Relaxed structures from a DFT study of a free-standing 1.16 nm diameter [110] nanowire of Al3Sc (Pm-3m); 36 atoms per repeat

They can include metastable forms, forms that only their symmetry keeps from distorting, and reference structures, such as a clean host or a free molecule. Many lattices were held, and may come from another functional.

A wire (27 Al and 9 Sc atoms), relaxed in PBEsol:
36
Lattice="5.7793 0 0 0 22.1 0 0 -11.05 19.1392" pbc="T F F"
Sc 0 4.946 4.488
Sc 2.89 7.526 4.531
Al 2.89 4.67 4.61
Al 0 7.805 4.664
Al 1.445 3.297 6.438
Al 4.334 3.297 6.438
Al 1.453 6.21 6.566
Al 4.327 6.21 6.566
Al 1.437 9.12 6.55
Al 4.342 9.12 6.55
Al 0 1.778 8.51
Al 2.89 4.758 8.533
Al 2.89 10.518 8.52
Sc 2.89 1.939 8.557
Sc 0 4.799 8.581
Sc 2.89 7.563 8.632
Al 0 7.68 8.565
Sc 0 10.547 8.573
Al 1.403 0.618 10.568
Al 4.376 0.618 10.568
Al 1.397 3.351 10.572
Al 4.382 3.351 10.572
Al 1.398 6.273 10.609
Al 4.381 6.273 10.609
Al 1.414 9.21 10.644
Al 4.365 9.21 10.644
Al 2.89 4.822 12.517
Al 0 1.79 12.638
Sc 2.89 1.947 12.586
Sc 0 4.795 12.615
Sc 2.89 7.702 12.563
Al 0 7.814 12.675
Al 1.56 3.454 14.573
Al 4.219 3.454 14.573
Al 1.566 6.219 14.553
Al 4.213 6.219 14.553

A wire (27 Al and 9 Sc atoms), relaxed in r2SCAN:
36
Lattice="5.7793 0 0 0 22.1 0 0 -11.05 19.1392" pbc="T F F"
Sc 0 4.945 4.46
Sc 2.89 7.527 4.493
Al 2.89 4.653 4.617
Al 0 7.826 4.666
Al 1.449 3.295 6.433
Al 4.331 3.295 6.433
Al 1.436 9.122 6.547
Al 4.343 9.122 6.547
Al 1.449 6.22 6.555
Al 4.33 6.22 6.555
Al 0 1.766 8.516
Sc 2.89 1.921 8.549
Al 2.89 4.756 8.518
Al 2.89 10.533 8.519
Sc 0 4.795 8.571
Sc 2.89 7.574 8.634
Al 0 7.686 8.558
Sc 0 10.582 8.571
Al 1.387 0.607 10.574
Al 4.392 0.607 10.574
Al 1.393 3.337 10.574
Al 4.387 3.337 10.574
Al 1.393 6.277 10.61
Al 4.386 6.277 10.61
Al 1.407 9.219 10.649
Al 4.372 9.219 10.649
Al 2.89 4.817 12.522
Al 0 1.781 12.632
Sc 2.89 1.924 12.606
Sc 0 4.796 12.628
Sc 2.89 7.714 12.572
Al 0 7.813 12.665
Al 1.576 3.462 14.591
Al 4.203 3.462 14.591
Al 1.582 6.205 14.571
Al 4.197 6.205 14.571
